Relaxed structures from a DFT study of an N vacancy near the interface of Al2O3 on GaN(0001)

They can include metastable forms and reference structures, such as a clean host or a free molecule. Learned potentials proposed many of the starting structures, and made any amorphous part.

A periodic cell (Al52Ga75H4N74O79, charge -4, net moment 1 μB), relaxed in r2SCAN:
284
Lattice="11.4785 0 0 -0.4415 11.47 0 -0.3313 -0.3754 23.6772" pbc="T T T"
N 0.784 10.083 0.027
N 8.741 2.458 0.078
N 2.508 4.01 0.077
N 10.934 4.795 0.137
N 4.72 6.268 0.117
N 6.959 8.582 0.105
N 6.532 0.188 0.214
N 0.332 1.69 0.184
N 1.666 7.063 0.248
N 3.899 9.37 0.182
N 10.029 7.825 0.285
N 9.152 10.894 0.271
Ga 5.157 1.503 0.685
Ga 2.151 2.197 0.719
Ga 7.344 3.744 0.67
Ga 4.306 4.477 0.75
Ga 6.531 6.77 0.731
Ga 10.465 3.009 0.782
Ga 1.207 5.247 0.828
Ga 3.468 7.573 0.822
Ga 5.666 9.842 0.828
Ga 2.535 10.63 0.759
Ga 10.961 11.341 0.809
Ga 8.294 0.742 0.854
Ga 9.528 5.998 0.852
Ga 0.321 8.352 0.855
Ga 8.675 9.085 0.891
N 7.383 3.718 2.614
N 6.455 6.861 2.622
N 5.177 1.467 2.662
N 2.108 2.209 2.675
N 10.498 2.971 2.716
N 4.304 4.502 2.697
N 3.405 7.576 2.747
N 5.63 9.887 2.748
N 2.524 10.631 2.711
N 10.946 11.375 2.741
N 8.285 0.69 2.767
N 1.209 5.265 2.753
N 9.541 5.999 2.784
N 0.318 8.323 2.781
N 8.714 9.089 2.8
Ga 6.502 0.207 3.377
Ga 3.435 0.949 3.357
Ga 0.347 1.702 3.373
Ga 8.709 2.502 3.378
Ga 5.668 3.248 3.361
Ga 2.553 3.988 3.375
Ga 10.902 4.758 3.42
Ga 4.759 6.295 3.36
Ga 1.654 7.046 3.411
Ga 10.012 7.763 3.44
Ga 6.933 8.58 3.398
Ga 3.861 9.364 3.376
Ga 0.779 10.103 3.418
Ga 9.167 10.877 3.414
Ga 7.689 5.538 3.554
N 6.517 0.202 5.323
N 3.46 0.946 5.314
N 0.383 1.671 5.326
N 8.804 2.37 5.313
N 5.755 3.282 5.317
N 2.589 3.984 5.328
N 4.759 6.316 5.306
N 6.947 8.671 5.33
N 3.86 9.366 5.325
N 10.991 4.723 5.352
N 1.666 7.043 5.353
N 10.019 7.703 5.38
N 0.78 10.077 5.358
N 9.2 10.836 5.357
Ga 6.703 6.743 5.776
Ga 7.68 3.907 5.922
Ga 4.385 4.519 5.921
Ga 8.3 0.648 5.969
Ga 5.237 1.511 5.953
Ga 2.133 2.205 5.973
Ga 10.529 2.949 5.973
Ga 1.242 5.252 5.986
Ga 3.445 7.567 5.953
Ga 0.301 8.272 5.992
Ga 8.74 9.038 5.975
Ga 5.624 9.893 5.966
Ga 2.544 10.633 5.973
Ga 10.952 11.369 5.991
Ga 9.413 5.821 6.056
N 8.293 0.655 7.938
N 5.183 1.451 7.913
N 2.108 2.195 7.945
N 4.332 4.508 7.883
N 6.554 6.807 7.87
N 3.428 7.573 7.911
N 8.769 9.08 7.941
N 5.631 9.888 7.927
N 2.537 10.626 7.932
N -0.074 -0.106 7.956
N 10.526 2.94 7.955
N 7.419 3.72 7.963
N 1.235 5.251 7.97
N 9.647 6.019 8.04
N 0.352 8.307 7.956
Ga 8.74 2.446 8.547
Ga 5.654 3.233 8.512
Ga 2.59 3.98 8.532
Ga 4.797 6.306 8.458
Ga 6.976 8.592 8.493
Ga 3.868 9.356 8.539
Ga 6.512 0.206 8.575
Ga 3.436 0.927 8.575
Ga 0.352 1.661 8.614
Ga 10.928 4.732 8.6
Ga 7.85 5.523 8.552
Ga 1.682 7.045 8.576
Ga 10.074 7.783 8.603
Ga 0.793 10.075 8.604
Ga 9.192 10.866 8.577
N 4.781 6.324 10.408
N 8.746 2.438 10.512
N 5.621 3.242 10.476
N 2.609 3.969 10.51
N 6.987 8.667 10.454
N 3.855 9.367 10.494
N 9.213 10.881 10.538
N 6.471 0.26 10.552
N 3.402 0.914 10.552
N 0.34 1.617 10.624
N 10.889 4.724 10.6
N 7.809 5.528 10.555
N 1.698 7.018 10.583
N 10.073 7.758 10.578
N 0.804 10.011 10.584
Ga 7.395 3.712 11.045
Ga 1.232 5.202 11.015
Ga 10.483 2.913 11.149
Ga 4.378 4.569 11.063
Ga 6.51 6.868 11.056
Ga 3.489 7.577 11.088
Ga 8.77 9.105 11.089
Ga 5.63 9.919 11.064
Ga 8.28 0.66 11.191
Ga 5.112 1.533 11.211
Ga 2.109 2.204 11.156
Ga 2.537 10.6 11.197
Ga 9.538 6.011 11.267
Ga 0.344 8.23 11.259
Ga -0.511 11.261 11.287
H 8.312 0.585 12.729
O 6.564 7.385 12.839
O 7.31 3.341 12.894
O 4.805 4.821 12.918
O 1.142 4.995 12.866
O 3.866 7.506 12.909
O 9.057 8.97 12.941
O 5.326 9.985 12.895
O 4.641 2.046 13.035
O 1.838 2.397 13.008
O 10.422 2.977 13.119
O -0.252 10.685 13.101
O 2.559 10.823 13.099
O 9.013 6.136 13.165
O 0.219 7.843 13.197
Al 8.122 7.671 13.648
Al 5.622 3.377 13.76
Al 0.572 3.524 13.779
Al 5.285 8.369 13.802
Al 8.752 2.908 13.882
Al 4.016 6.062 13.935
Al 0.836 6.357 13.936
Al 4.154 10.864 13.961
Al 10.564 9.186 14.062
Al 1.133 11.135 14.281
Al 3.014 2.369 14.359
O 8.661 1.345 14.767
O 2.416 6.212 14.785
O -0.296 5.256 14.851
Al 9.338 5.748 14.921
O 6.961 8.617 14.862
O 5.554 0.466 14.988
O 4.139 3.675 15.004
O 4.247 9.405 14.995
O 0.436 0.788 15.142
O 5.076 6.856 15.078
O 9.648 7.64 15.127
O 3.09 0.745 15.201
O 8.962 4.027 15.187
O 0.73 9.643 15.246
O 9.45 10.252 15.223
Al 10.166 0.507 15.345
O 6.637 2.985 15.252
O 1.443 3.123 15.323
Al 7.029 1.18 15.583
O 7.516 5.942 15.683
Al 7.968 9.638 15.934
Al 6.494 7.323 16.132
Al 7.456 4.223 16.307
Al 4.503 0.847 16.488
Al 2.405 6.494 16.526
O 7.25 11.087 16.547
Al 0.683 1.981 16.583
Al -0.172 5.075 16.64
Al 4.345 3.976 16.735
Al 4.063 9.155 16.683
O 10.365 1.433 16.819
O 2.577 8.217 16.863
Al 0.977 9.123 16.896
O 9.716 5.838 16.964
O 0.741 6.489 16.957
Al 9.619 7.624 17.028
O 7.967 8.284 17.091
O 6.151 1.433 17.2
O 3.83 2.374 17.281
O 5.923 4.522 17.399
O 3.232 5.227 17.424
O 5.326 8.057 17.358
O 10.771 8.916 17.44
O -0.01 3.544 17.474
O 3.981 10.761 17.453
O 8.52 3.815 17.77
Al 9.604 2.467 17.989
Al 7.162 0.37 18.066
O 1.521 1.38 18.083
O 1.559 9.869 18.472
O 8.516 1.2 18.717
Al 9.059 5.367 18.69
Al 3.303 2.327 18.968
O 9.697 7.246 18.999
Al 5.068 7.686 19.074
Al 10.266 9.305 19.128
Al 1.535 -0.01 19.201
Al 5.889 4.647 19.238
O 5.911 10.809 19.242
O 2.121 3.681 19.305
O 8.676 10.137 19.304
O -0.629 11.025 19.305
Al 0.309 3.49 19.377
O 10.724 4.983 19.387
Al 2.924 5.318 19.371
O 4.639 6.024 19.419
O 3.746 8.83 19.395
Al 4.093 10.668 19.36
O 10.582 2.203 19.483
O 1.686 6.652 19.468
O 3.396 0.608 19.578
Al 1.947 8.457 19.649
Al 9.865 0.512 19.661
O 4.79 3.277 19.666
O 7.544 5.224 19.689
Al -0.191 6.674 19.806
Al 7.121 9.696 19.846
O 6.507 8.106 19.914
O 0.124 8.505 20.066
O 1.581 -0.278 21.123
O 6.738 2.113 21.293
O 0.528 3.658 21.29
O 3.04 5.12 21.274
O 3.973 10.629 21.308
O 9.313 0.633 21.38
O 3.369 2.286 21.519
O 8.972 3.866 21.549
O 5.804 4.787 21.469
O 10.77 6.315 21.534
O 2.046 8.666 21.458
Al 5.233 2.941 21.565
O 7.248 9.778 21.603
Al 3.153 0.463 21.697
Al 7.606 5.144 21.661
O 8.02 6.938 21.693
O 4.822 7.656 21.698
O 10.016 9.265 21.702
Al 0.476 9.597 21.777
Al 8.345 2.145 21.887
Al 2.219 3.646 21.887
Al 6.633 8.088 21.879
Al 10.602 4.526 21.957
Al 4.466 5.904 21.954
Al 3.665 9.015 22.024
Al 9.623 7.526 22.147
Al 8.765 10.49 22.143
H -0.019 1.291 22.839
H 6.235 -0.211 22.87
H 1.325 6.71 22.905
N 3.087 0.513 23.644
N 5.242 2.876 23.594
N 7.513 5.128 23.665

A periodic cell (Al52Ga75H4N74O79, charge -4, net moment 1 μB), relaxed in r2SCAN:
284
Lattice="11.4785 0 0 -0.4415 11.47 0 -0.3313 -0.3754 23.6772" pbc="T T T"
N 0.798 10.078 0.02
N 8.76 2.43 0.053
N 2.521 3.998 0.074
N 10.96 4.775 0.11
N 6.546 0.154 0.217
N 0.339 1.68 0.182
N 4.771 6.253 0.165
N 1.698 7.049 0.249
N 6.971 8.528 0.151
N 3.916 9.352 0.193
N 10.053 7.831 0.267
N 9.164 10.879 0.274
Ga 7.349 3.7 0.614
Ga 5.161 1.468 0.661
Ga 2.157 2.185 0.713
Ga 10.47 3.002 0.772
Ga 4.315 4.457 0.75
Ga 1.219 5.236 0.825
Ga 9.571 5.993 0.806
Ga 6.588 6.712 0.816
Ga 3.497 7.553 0.841
Ga 0.349 8.345 0.838
Ga 5.684 9.809 0.849
Ga 2.548 10.615 0.755
Ga 10.972 11.332 0.808
Ga 8.304 0.728 0.852
Ga 8.692 9.072 0.897
N 7.349 3.619 2.527
N 5.163 1.405 2.632
N 2.104 2.202 2.673
N 10.485 2.979 2.712
N 4.298 4.486 2.694
N 9.608 6.019 2.717
N 2.539 10.609 2.706
N 10.95 11.376 2.742
N 8.285 0.674 2.767
N 1.214 5.262 2.754
N 6.578 6.73 2.761
N 3.456 7.545 2.765
N 0.362 8.329 2.76
N 8.723 9.086 2.806
N 5.661 9.826 2.771
Ga 3.421 0.929 3.35
Ga 5.627 3.189 3.304
Ga 6.504 0.17 3.371
Ga 0.334 1.712 3.367
Ga 8.692 2.49 3.368
Ga 2.544 3.983 3.375
Ga 10.9 4.771 3.417
Ga 4.808 6.255 3.4
Ga 1.681 7.042 3.408
Ga 10.055 7.788 3.403
Ga 6.97 8.517 3.446
Ga 3.876 9.345 3.388
Ga 0.791 10.11 3.412
Ga 9.17 10.878 3.413
Ga 7.86 5.325 3.524
N 5.549 3.18 5.248
N 6.502 0.181 5.319
N 3.398 0.938 5.305
N 0.317 1.734 5.321
N 8.688 2.502 5.322
N 2.509 4.017 5.328
N 4.825 6.302 5.34
N 10.112 7.911 5.333
N 3.865 9.363 5.336
N 10.854 4.827 5.365
N 1.681 7.061 5.352
N 6.966 8.591 5.374
N 0.787 10.142 5.351
N 9.164 10.92 5.356
Ga 7.324 3.975 5.738
Ga 5.169 1.448 5.946
Ga 4.321 4.521 5.919
Ga 11.374 -0.054 5.986
Ga 8.26 0.731 5.967
Ga 2.086 2.227 5.965
Ga 10.446 3.023 5.965
Ga 1.164 5.29 5.987
Ga 9.372 6.173 5.957
Ga 3.476 7.555 5.956
Ga 0.365 8.349 5.994
Ga 8.739 9.117 5.978
Ga 5.642 9.859 5.969
Ga 2.543 10.639 5.98
Ga 6.785 6.672 6.058
N -0.088 -0.075 7.949
N 8.273 0.693 7.932
N 5.165 1.473 7.905
N 2.086 2.215 7.936
N 10.5 2.976 7.939
N 7.407 3.779 7.871
N 4.306 4.529 7.879
N 3.416 7.591 7.914
N 8.757 9.12 7.945
N 5.622 9.914 7.93
N 2.529 10.644 7.937
N 1.21 5.279 7.966
N 9.619 6.051 7.976
N 6.516 6.866 8.028
N 0.346 8.337 7.957
Ga 8.705 2.498 8.512
Ga 5.65 3.265 8.484
Ga 2.564 3.999 8.527
Ga 4.756 6.319 8.501
Ga 6.97 8.653 8.545
Ga 3.86 9.374 8.544
Ga 6.495 0.233 8.571
Ga 3.418 0.951 8.574
Ga 0.326 1.696 8.604
Ga 10.896 4.772 8.574
Ga 7.839 5.549 8.559
Ga 1.668 7.071 8.576
Ga 10.06 7.81 8.594
Ga 0.78 10.107 8.609
Ga 9.179 10.908 8.576
N 4.755 6.338 10.441
N 6.458 0.284 10.546
N 3.389 0.935 10.547
N 8.726 2.471 10.485
N 5.615 3.266 10.455
N 2.593 3.986 10.504
N 6.979 8.707 10.492
N 3.847 9.387 10.498
N 9.203 10.909 10.538
N 0.321 1.643 10.614
N 10.871 4.753 10.578
N 7.802 5.547 10.557
N 1.685 7.039 10.582
N 10.058 7.78 10.567
N 0.789 10.036 10.585
Ga 7.383 3.735 11.049
Ga 1.215 5.221 11.004
Ga 2.093 2.222 11.148
Ga 10.463 2.942 11.132
Ga 4.361 4.578 11.073
Ga 6.497 6.892 11.053
Ga 3.47 7.601 11.103
Ga 8.766 9.135 11.101
Ga 5.616 9.951 11.082
Ga 8.269 0.695 11.176
Ga 5.102 1.556 11.198
Ga 2.526 10.62 11.195
Ga 9.528 6.032 11.27
Ga 0.33 8.25 11.255
Ga -0.522 11.287 11.291
H 8.302 0.639 12.715
O 6.549 7.396 12.844
O 7.302 3.352 12.894
O 4.791 4.82 12.932
O 1.127 5 12.855
O 3.854 7.532 12.922
O 9.053 8.976 12.948
O 5.313 10.013 12.909
O 4.644 2.043 13.026
O 1.837 2.401 13.002
O 10.414 2.987 13.107
O -0.264 10.69 13.104
O 2.547 10.828 13.095
O 9.005 6.148 13.165
O 0.211 7.847 13.192
Al 8.109 7.678 13.646
Al 5.618 3.373 13.768
Al 0.569 3.526 13.771
Al 5.277 8.394 13.809
Al 8.747 2.909 13.879
Al 4.016 6.081 13.932
Al 0.834 6.361 13.93
Al 4.135 10.893 13.976
Al 10.56 9.183 14.068
Al 1.127 11.124 14.278
Al 3.012 2.361 14.356
O 8.668 1.344 14.768
O 2.414 6.206 14.781
O -0.294 5.261 14.851
Al 9.339 5.753 14.917
O 6.961 8.624 14.867
O 5.564 0.476 14.998
O 4.146 3.646 15.012
O 4.24 9.423 15.002
O 5.071 6.869 15.084
O 9.652 7.641 15.13
O 3.108 0.731 15.191
O 0.446 0.78 15.152
O 8.965 4.032 15.182
O 0.729 9.632 15.244
O 9.454 10.252 15.23
Al 10.173 0.507 15.346
O 6.65 2.982 15.252
O 1.443 3.118 15.316
Al 7.04 1.182 15.592
O 7.517 5.944 15.684
Al 7.972 9.638 15.941
Al 6.495 7.325 16.133
Al 7.463 4.223 16.306
Al 4.516 0.847 16.498
Al 2.412 6.487 16.524
Al 0.688 1.982 16.585
Al -0.167 5.076 16.639
O 7.256 11.086 16.554
Al 4.348 3.965 16.739
Al 4.068 9.155 16.687
O 10.369 1.439 16.817
O 2.585 8.211 16.862
Al 0.981 9.11 16.895
O 9.721 5.835 16.968
O 0.748 6.489 16.963
Al 9.623 7.621 17.028
O 7.972 8.281 17.095
O 6.163 1.434 17.212
O 3.835 2.365 17.294
O 5.929 4.513 17.397
O 3.239 5.221 17.421
O 5.335 8.061 17.362
O 10.775 8.909 17.443
O 0.009 3.546 17.474
O 3.996 10.759 17.462
O 8.528 3.81 17.77
Al 9.602 2.458 17.995
Al 7.166 0.36 18.075
O 1.522 1.379 18.09
O 1.571 9.86 18.469
O 8.524 1.189 18.722
Al 9.069 5.361 18.692
Al 3.318 2.321 18.986
O 9.707 7.239 19.006
Al 5.08 7.677 19.075
Al 10.27 9.29 19.133
Al 1.541 -0.02 19.195
Al 5.901 4.643 19.232
O 2.141 3.681 19.311
O 8.679 10.122 19.32
O 5.922 10.8 19.257
O -0.623 11.012 19.293
Al 0.326 3.477 19.367
O 10.734 4.972 19.391
Al 2.942 5.316 19.379
O 4.654 6.014 19.412
O 3.757 8.819 19.401
Al 4.104 10.657 19.366
O 10.589 2.195 19.481
O 1.702 6.643 19.474
O 3.405 0.595 19.581
Al 1.96 8.45 19.65
Al 9.876 0.498 19.657
O 4.808 3.27 19.67
O 7.553 5.218 19.69
Al -0.175 6.665 19.802
O 6.511 8.092 19.931
Al 7.125 9.682 19.868
O 0.138 8.495 20.064
O 1.585 -0.289 21.114
O 6.75 2.102 21.284
O 0.546 3.643 21.279
O 3.066 5.116 21.294
O 3.982 10.616 21.314
O 9.325 0.614 21.373
O 3.371 2.273 21.501
O 8.984 3.854 21.538
O 5.818 4.778 21.478
O 10.787 6.307 21.53
O 2.058 8.657 21.462
Al 5.243 2.929 21.553
O 7.254 9.751 21.631
Al 3.157 0.45 21.686
Al 7.62 5.132 21.659
O 8.034 6.925 21.7
O 4.834 7.638 21.723
O 10.03 9.262 21.69
Al 0.487 9.589 21.771
Al 8.362 2.128 21.866
Al 2.232 3.637 21.882
Al 10.618 4.512 21.931
Al 6.642 8.06 21.909
Al 4.492 5.888 21.996
Al 3.676 9.002 22.032
Al 9.64 7.522 22.132
Al 8.777 10.477 22.145
H -0.013 1.282 22.838
H 6.255 -0.263 22.874
H 1.369 6.695 22.905
N 3.088 0.497 23.631
N 5.237 2.849 23.571
N 7.539 5.101 23.665

A periodic cell (Al52Ga75H4N74O79, charge -3), relaxed in r2SCAN:
284
Lattice="11.4785 0 0 -0.4415 11.47 0 -0.3313 -0.3754 23.6772" pbc="T T T"
N 7.86 5.466 0.002
N 0.789 10.065 0.022
N 8.756 2.42 0.054
N 2.514 3.994 0.077
N 10.944 4.777 0.13
N 6.538 0.147 0.208
N 0.335 1.673 0.177
N 4.763 6.247 0.169
N 6.966 8.52 0.154
N 3.908 9.345 0.191
N 1.692 7.043 0.257
N 10.044 7.804 0.294
N 9.16 10.863 0.272
Ga 7.342 3.685 0.602
Ga 5.152 1.458 0.652
Ga 2.153 2.179 0.707
Ga 2.541 10.607 0.749
Ga 8.3 0.711 0.835
Ga 10.469 2.993 0.766
Ga 4.308 4.452 0.75
Ga 1.212 5.23 0.828
Ga 9.548 5.976 0.84
Ga 6.578 6.706 0.812
Ga 3.492 7.549 0.842
Ga 0.343 8.335 0.844
Ga 5.676 9.803 0.838
Ga 10.968 11.323 0.8
Ga 8.687 9.062 0.898
N 7.348 3.591 2.522
N 5.162 1.398 2.628
N 2.108 2.199 2.667
N 10.493 2.972 2.709
N 4.299 4.484 2.7
N 2.537 10.602 2.703
N 10.955 11.37 2.735
N 8.287 0.652 2.753
N 1.202 5.259 2.761
N 9.55 5.989 2.783
N 6.578 6.723 2.768
N 3.458 7.538 2.773
N 0.353 8.314 2.771
N 8.728 9.076 2.808
N 5.658 9.822 2.763
Ga 3.42 0.922 3.344
Ga 8.712 2.454 3.336
Ga 5.617 3.175 3.295
Ga 6.505 0.164 3.361
Ga 0.345 1.704 3.361
Ga 2.541 3.98 3.371
Ga 10.897 4.76 3.427
Ga 4.808 6.254 3.403
Ga 1.682 7.037 3.413
Ga 10.049 7.777 3.413
Ga 6.971 8.528 3.43
Ga 3.875 9.343 3.384
Ga 0.791 10.102 3.41
Ga 9.182 10.87 3.403
Ga 7.795 5.28 3.488
N 6.515 0.196 5.308
N 3.42 0.947 5.3
N 0.346 1.737 5.316
N 8.742 2.456 5.291
N 5.598 3.21 5.251
N 2.524 4.027 5.326
N 10.107 7.884 5.347
N 3.878 9.365 5.333
N 9.197 10.92 5.346
N 10.833 4.838 5.378
N 4.896 6.306 5.353
N 1.704 7.059 5.357
N 6.988 8.652 5.359
N 0.797 10.136 5.351
Ga 7.419 3.881 5.67
Ga 5.188 1.463 5.94
Ga 4.334 4.531 5.917
Ga -0.079 -0.046 5.99
Ga 8.283 0.707 5.956
Ga 2.109 2.232 5.968
Ga 10.482 3.013 5.964
Ga 1.171 5.294 5.993
Ga 9.397 6.181 6.037
Ga 6.809 6.806 6.041
Ga 3.503 7.558 5.962
Ga 0.378 8.346 5.998
Ga 8.769 9.139 5.981
Ga 5.643 9.887 5.966
Ga 2.556 10.644 5.979
N 7.429 3.825 7.769
N 8.294 0.71 7.914
N 5.187 1.488 7.893
N 2.105 2.227 7.935
N 10.523 2.986 7.933
N 4.319 4.544 7.87
N 3.436 7.602 7.916
N 8.777 9.135 7.944
N 5.639 9.92 7.921
N 2.548 10.658 7.934
N -0.066 -0.061 7.953
N 1.226 5.288 7.969
N 9.639 6.07 8.001
N 6.535 6.875 7.995
N 0.364 8.35 7.959
Ga 5.676 3.287 8.447
Ga 8.72 2.523 8.475
Ga 2.582 4.006 8.535
Ga 4.774 6.33 8.497
Ga 6.99 8.667 8.542
Ga 3.875 9.39 8.546
Ga 6.518 0.242 8.552
Ga 3.435 0.966 8.578
Ga 0.352 1.708 8.619
Ga 10.918 4.778 8.582
Ga 7.854 5.567 8.558
Ga 1.686 7.082 8.579
Ga 10.084 7.835 8.612
Ga 0.802 10.12 8.616
Ga 9.201 10.926 8.578
N 8.738 2.498 10.441
N 5.651 3.287 10.405
N 4.78 6.346 10.434
N 6.497 0.281 10.511
N 3.411 0.954 10.545
N 2.612 3.995 10.512
N 7.822 5.559 10.54
N 7.003 8.707 10.482
N 3.865 9.402 10.499
N 9.225 10.925 10.537
N 0.351 1.663 10.633
N 10.887 4.766 10.573
N 1.702 7.054 10.581
N 10.08 7.795 10.576
N 0.812 10.052 10.592
Ga 7.4 3.751 11.048
Ga 1.234 5.235 11.002
Ga 8.291 0.721 11.149
Ga 10.473 2.954 11.119
Ga 4.388 4.578 11.061
Ga 6.518 6.899 11.055
Ga 3.491 7.611 11.094
Ga 8.785 9.15 11.104
Ga 5.642 9.957 11.063
Ga 5.158 1.559 11.151
Ga 2.127 2.238 11.197
Ga 2.548 10.644 11.207
Ga -0.059 -0.166 11.299
Ga 9.546 6.044 11.269
Ga 0.353 8.268 11.265
H 8.336 0.718 12.688
O 1.106 5.032 12.846
O 6.577 7.394 12.841
O 4.814 1.947 12.945
O 7.315 3.389 12.884
O 4.77 4.787 12.932
O 3.877 7.53 12.908
O 9.067 8.991 12.947
O 5.361 10.01 12.893
O 1.839 2.461 13.058
O 10.39 3.003 13.088
O -0.248 10.714 13.108
O 2.567 10.863 13.114
O 9.02 6.149 13.153
O 0.223 7.874 13.202
Al 5.605 3.324 13.741
Al 8.136 7.686 13.652
Al 0.505 3.589 13.778
Al 5.299 8.387 13.802
Al 8.728 2.902 13.873
Al 4.021 6.079 13.918
Al 0.83 6.382 13.936
Al 4.184 10.894 13.929
Al 10.571 9.213 14.069
Al 1.132 11.164 14.303
Al 2.83 2.424 14.543
O 8.634 1.337 14.765
O -0.304 5.247 14.83
O 2.419 6.203 14.77
Al 9.328 5.741 14.913
O 6.965 8.62 14.866
O 5.506 0.479 15.025
O 4.113 3.599 15.016
O 4.254 9.424 14.976
O 0.398 0.813 15.148
O 5.077 6.858 15.072
O 9.644 7.63 15.122
O 6.631 2.981 15.242
O 8.965 4.016 15.184
O 9.442 10.249 15.236
O 3.008 0.782 15.262
O 0.722 9.668 15.255
Al 10.132 0.506 15.353
O 1.339 3.171 15.373
Al 7.001 1.18 15.596
O 7.518 5.935 15.678
Al 7.96 9.636 15.952
Al 6.495 7.317 16.128
Al 7.456 4.215 16.3
Al 4.47 0.846 16.512
Al 2.41 6.479 16.517
Al 0.613 1.96 16.626
Al -0.173 5.038 16.625
O 7.23 11.085 16.554
Al 4.349 3.957 16.743
Al 4.061 9.15 16.66
O 10.316 1.404 16.847
O 2.571 8.21 16.842
O 0.749 6.442 16.945
Al 0.981 9.13 16.899
O 9.722 5.821 16.964
Al 9.621 7.607 17.019
O 7.969 8.271 17.094
O 6.132 1.435 17.219
O 3.806 2.372 17.314
O 5.324 8.055 17.35
O 5.925 4.512 17.393
O 3.239 5.215 17.417
O 10.779 8.889 17.44
O -0.06 3.52 17.503
O 3.968 10.745 17.456
O 8.505 3.807 17.773
Al 9.575 2.454 18.02
Al 7.139 0.36 18.079
O 1.478 1.366 18.1
O 1.563 9.856 18.479
O 8.49 1.183 18.746
Al 9.061 5.355 18.691
Al 3.317 2.327 19.015
O 9.699 7.23 19.003
Al 5.068 7.67 19.064
Al 10.255 9.271 19.128
Al 1.518 -0.028 19.204
Al 5.896 4.642 19.228
O 2.12 3.676 19.318
O 8.663 10.107 19.321
O 5.898 10.785 19.251
O -0.642 10.993 19.3
Al 0.3 3.463 19.389
O 10.714 4.962 19.416
Al 2.928 5.312 19.375
O 4.644 6.008 19.413
O 3.742 8.803 19.404
Al 4.08 10.642 19.357
O 10.562 2.179 19.506
O 1.684 6.635 19.469
O 3.388 0.591 19.58
Al 9.854 0.478 19.659
O 4.806 3.271 19.677
O 7.545 5.212 19.697
Al 1.946 8.439 19.653
Al -0.189 6.656 19.811
O 6.498 8.08 19.928
Al 7.105 9.673 19.865
O 0.124 8.488 20.07
O 1.57 -0.298 21.119
O 6.742 2.096 21.295
O 0.531 3.632 21.298
O 3.054 5.114 21.296
O 3.965 10.607 21.309
O 9.312 0.596 21.38
O 3.36 2.27 21.494
O 5.811 4.773 21.491
O 10.782 6.302 21.545
O 2.045 8.644 21.465
Al 5.238 2.927 21.555
O 8.974 3.847 21.552
O 7.237 9.74 21.63
Al 3.145 0.442 21.678
Al 7.612 5.123 21.659
O 8.026 6.913 21.71
O 4.825 7.632 21.729
O 10.016 9.239 21.707
Al 0.473 9.574 21.768
Al 8.358 2.115 21.863
Al 2.222 3.635 21.882
Al 10.605 4.511 21.944
Al 6.631 8.049 21.904
Al 4.482 5.883 21.995
Al 3.665 8.993 22.027
Al 8.764 10.457 22.141
Al 9.63 7.505 22.153
H -0.017 1.274 22.832
H 6.244 -0.27 22.865
H 1.363 6.69 22.913
N 3.08 0.49 23.627
N 5.228 2.841 23.575
